Relaxed structures: Fm-3m Ag(111) on I41/a CaZnF4(112)

14 cells of Ag(111) on 2 of CaZnF4(112), with [2-31] along [1-10]; the film is strained by −0.2% and −3.0% in the plane and +1.5% along its normal. The learned potential PET-MAD placed the film on the substrate, for up to three pairs of terminations. DFT then relaxed up to 6 Å on each side of the interface, with the rest of the substrate held and the rest of the film rigid, and the same atoms of each slab alone.

The interface (Ag70Ca24F96Zn24), relaxed in r2SCAN+rVV10:
214
Lattice="0 7.4097 0 -13.1973 0 0 0 0 43.2" pbc="T T F"
F -8.842 2.463 6.95
F -2.244 2.463 6.95
F -8.806 5.483 7.403
F -2.207 5.483 7.403
F -12.595 4.019 7.709
F -5.997 4.019 7.709
F -12.656 7.206 7.722
F -6.058 7.206 7.722
Ca -7.103 1.92 8.127
Ca -0.504 1.92 8.127
Ca -10.186 3.796 8.067
Ca -3.587 3.796 8.067
Zn -7.075 5.577 8.139
Zn -0.477 5.577 8.139
F -11.32 1.848 8.424
F -4.721 1.848 8.424
Zn -10.657 0.089 8.614
Zn -4.059 0.089 8.614
F -8.764 0.435 8.968
F -2.166 0.435 8.968
F -10.899 5.695 9.119
F -4.3 5.695 9.119
F -8.281 3.531 9.371
F -1.682 3.531 9.371
F -6.97 5.888 10.078
F -0.371 5.888 10.078
F -6.72 1.526 10.385
F -0.121 1.526 10.385
F -10.787 3.479 10.561
F -4.189 3.479 10.561
F -10.711 0.287 10.824
F -4.112 0.287 10.824
Ca -8.297 0.019 11.209
Ca -1.698 0.019 11.209
Zn -11.686 1.948 11.268
Zn -5.087 1.948 11.268
Zn -8.403 3.728 11.27
Zn -1.804 3.728 11.27
Ca -11.634 5.532 11.278
Ca -5.036 5.532 11.278
F -9.288 5.397 11.639
F -2.69 5.397 11.639
F -13.183 3.922 12.011
F -6.584 3.922 12.011
F -8.918 2.055 12.077
F -2.32 2.055 12.077
F -12.927 7.131 12.42
F -6.329 7.131 12.42
F -11.531 2.131 13.171
F -4.933 2.131 13.171
F -11.28 5.279 13.541
F -4.681 5.279 13.541
F -8.87 7.186 13.538
F -2.271 7.186 13.538
F -8.557 3.929 13.998
F -1.958 3.929 13.998
Zn -12.839 0 14.329
Zn -6.24 0 14.329
Ca -9.54 1.852 14.329
Ca -2.941 1.852 14.329
Ca -12.839 3.705 14.329
Ca -6.24 3.705 14.329
Zn -9.54 5.557 14.329
Zn -2.941 5.557 14.329
F -7.223 1.629 14.659
F -0.624 1.629 14.659
F -11.098 0.278 15.116
F -4.5 0.278 15.116
F -6.91 5.781 15.119
F -0.311 5.781 15.119
F -10.847 3.426 15.486
F -4.248 3.426 15.486
F -9.451 5.835 16.237
F -2.853 5.835 16.237
F -9.2 1.574 16.607
F -2.601 1.574 16.607
F -6.79 3.481 16.604
F -0.191 3.481 16.604
F -13.076 0.224 17.064
F -6.477 0.224 17.064
Ca -10.759 0 17.394
Ca -4.16 0 17.394
Zn -7.46 1.852 17.394
Zn -0.861 1.852 17.394
Zn -10.759 3.705 17.394
Zn -4.16 3.705 17.394
Ca -7.46 5.557 17.394
Ca -0.861 5.557 17.394
F -11.741 5.333 17.725
F -5.143 5.333 17.725
F -11.429 2.076 18.185
F -4.83 2.076 18.185
F -9.018 3.983 18.182
F -2.42 3.983 18.182
F -8.767 7.131 18.552
F -2.168 7.131 18.552
F -7.371 2.131 19.303
F -0.773 2.131 19.303
F -7.147 5.256 19.659
F -0.548 5.305 19.659
F -11.325 7.19 19.675
F -4.73 7.195 19.663
F -10.978 3.939 20.136
F -4.392 3.942 20.139
Zn -8.708 0.017 20.438
Zn -2.087 0.06 20.423
Zn -11.994 5.538 20.398
Zn -5.402 5.554 20.384
Ca -11.942 1.859 20.517
Ca -5.363 1.859 20.48
Ca -8.688 3.681 20.504
Ca -2.082 3.712 20.465
F -9.662 1.641 20.697
F -3.069 1.674 20.668
F -6.98 0.301 21.238
F -0.399 0.377 21.277
F -9.298 5.804 21.302
F -2.732 5.848 21.259
F -6.712 3.373 21.628
F -0.07 3.462 21.583
F -5.406 5.753 22.296
F -11.955 5.881 22.285
F -4.914 1.429 22.732
F -11.508 1.52 22.821
F -2.579 3.49 22.777
F -9.259 3.455 22.866
Ca -6.659 0.077 23.444
F -9.005 0.32 23.448
Ca -3.378 5.634 23.422
Ca -0.036 0.105 23.465
F -2.441 0.344 23.458
Zn -6.59 3.832 23.492
Zn -0.086 3.826 23.474
Ca -9.999 5.606 23.469
Zn -3.413 2.05 23.87
F -7.628 5.405 23.939
F -1.058 5.455 23.882
Zn -9.984 2.005 24.065
F -4.758 3.849 24.153
F -11.528 4.022 24.246
F -7.091 2.158 24.311
F -0.62 2.161 24.261
F -4.929 6.71 24.675
F -11.511 6.808 24.736
Ag -9.324 3.384 26.497
Ag -8.399 0.774 26.597
Ag -11.158 1.326 26.558
Ag -3.631 2.353 26.572
Ag -0.833 1.842 26.664
Ag -6.484 2.892 26.669
Ag -12.141 3.954 26.671
Ag -1.783 4.491 26.665
Ag -4.598 4.99 26.692
Ag -7.453 5.531 26.696
Ag -2.7 7.146 26.667
Ag -5.551 0.268 26.764
Ag -10.227 6.043 26.776
Ag -13.098 6.6 26.767
Ag -6.831 1.243 29.034
Ag -9.646 1.771 29.029
Ag -12.462 2.286 28.999
Ag -2.107 2.833 29.043
Ag -4.93 3.351 29.024
Ag -7.776 3.879 29.015
Ag -10.573 4.406 29.038
Ag -0.202 4.928 29.044
Ag -3.043 5.483 29.035
Ag -1.16 0.192 29.059
Ag -3.978 0.721 29.055
Ag -5.866 5.995 29.051
Ag -8.689 6.548 29.054
Ag -11.517 7.077 29.056
Ag -9.976 0.119 31.41
Ag -12.804 0.648 31.41
Ag -2.435 1.177 31.41
Ag -5.263 1.706 31.41
Ag -8.091 2.236 31.41
Ag -10.919 2.765 31.41
Ag -0.549 3.294 31.41
Ag -3.377 3.823 31.41
Ag -6.205 4.353 31.41
Ag -9.033 4.882 31.41
Ag -11.861 5.411 31.41
Ag -1.492 5.94 31.41
Ag -4.32 6.47 31.41
Ag -7.148 6.999 31.41
Ag -5.58 0.115 33.792
Ag -8.408 0.644 33.792
Ag -11.236 1.174 33.792
Ag -0.867 1.703 33.792
Ag -3.695 2.232 33.792
Ag -6.523 2.762 33.792
Ag -9.351 3.291 33.792
Ag -12.179 3.82 33.792
Ag -1.81 4.349 33.792
Ag -4.638 4.879 33.792
Ag -7.465 5.408 33.792
Ag -10.293 5.937 33.792
Ag -13.121 6.466 33.792
Ag -2.752 6.996 33.792
Ag -1.185 0.106 36.188
Ag -4.013 0.636 36.188
Ag -6.841 1.165 36.188
Ag -9.669 1.694 36.188
Ag -12.497 2.224 36.188
Ag -2.128 2.753 36.188
Ag -4.956 3.282 36.188
Ag -7.784 3.811 36.188
Ag -10.612 4.34 36.188
Ag -0.242 4.87 36.188
Ag -3.07 5.399 36.188
Ag -5.898 5.928 36.188
Ag -8.726 6.458 36.188
Ag -11.554 6.987 36.188

The strained slab of Fm-3m Ag(111) alone (Ag70), relaxed in r2SCAN+rVV10:
70
Lattice="0 7.4097 0 -13.1973 0 0 0 0 23.04" pbc="T T F"
Ag -5.526 0.216 6.743
Ag -8.355 0.745 6.743
Ag -11.182 1.276 6.744
Ag -0.813 1.806 6.742
Ag -3.641 2.334 6.743
Ag -6.47 2.862 6.75
Ag -9.297 3.392 6.744
Ag -12.126 3.922 6.743
Ag -1.755 4.452 6.742
Ag -4.583 4.979 6.744
Ag -7.413 5.509 6.745
Ag -10.24 6.038 6.741
Ag -13.068 6.569 6.744
Ag -2.699 7.097 6.744
Ag -1.142 0.192 9.143
Ag -3.968 0.721 9.143
Ag -6.796 1.251 9.142
Ag -9.625 1.781 9.143
Ag -12.454 2.309 9.143
Ag -2.083 2.838 9.143
Ag -4.912 3.367 9.143
Ag -7.741 3.899 9.144
Ag -10.569 4.427 9.142
Ag -0.198 4.957 9.144
Ag -3.026 5.483 9.142
Ag -5.854 6.015 9.143
Ag -8.683 6.545 9.143
Ag -11.511 7.074 9.142
Ag -9.961 0.161 11.521
Ag -12.789 0.69 11.521
Ag -2.419 1.219 11.521
Ag -5.247 1.748 11.521
Ag -8.075 2.278 11.521
Ag -10.903 2.807 11.521
Ag -0.534 3.336 11.521
Ag -3.362 3.865 11.521
Ag -6.19 4.395 11.521
Ag -9.018 4.924 11.521
Ag -11.846 5.453 11.521
Ag -1.477 5.983 11.521
Ag -4.305 6.512 11.521
Ag -7.133 7.041 11.521
Ag -5.565 0.157 13.903
Ag -8.393 0.687 13.903
Ag -11.221 1.216 13.903
Ag -0.851 1.745 13.903
Ag -3.679 2.274 13.903
Ag -6.508 2.804 13.903
Ag -9.335 3.333 13.903
Ag -12.164 3.862 13.903
Ag -1.794 4.391 13.903
Ag -4.622 4.921 13.903
Ag -7.45 5.45 13.903
Ag -10.278 5.979 13.903
Ag -13.106 6.508 13.903
Ag -2.737 7.038 13.903
Ag -1.17 0.148 16.299
Ag -3.998 0.678 16.299
Ag -6.826 1.207 16.299
Ag -9.654 1.736 16.299
Ag -12.482 2.266 16.299
Ag -2.112 2.795 16.299
Ag -4.94 3.324 16.299
Ag -7.768 3.853 16.299
Ag -10.596 4.383 16.299
Ag -0.227 4.912 16.299
Ag -3.055 5.441 16.299
Ag -5.883 5.97 16.299
Ag -8.711 6.5 16.299
Ag -11.539 7.029 16.299
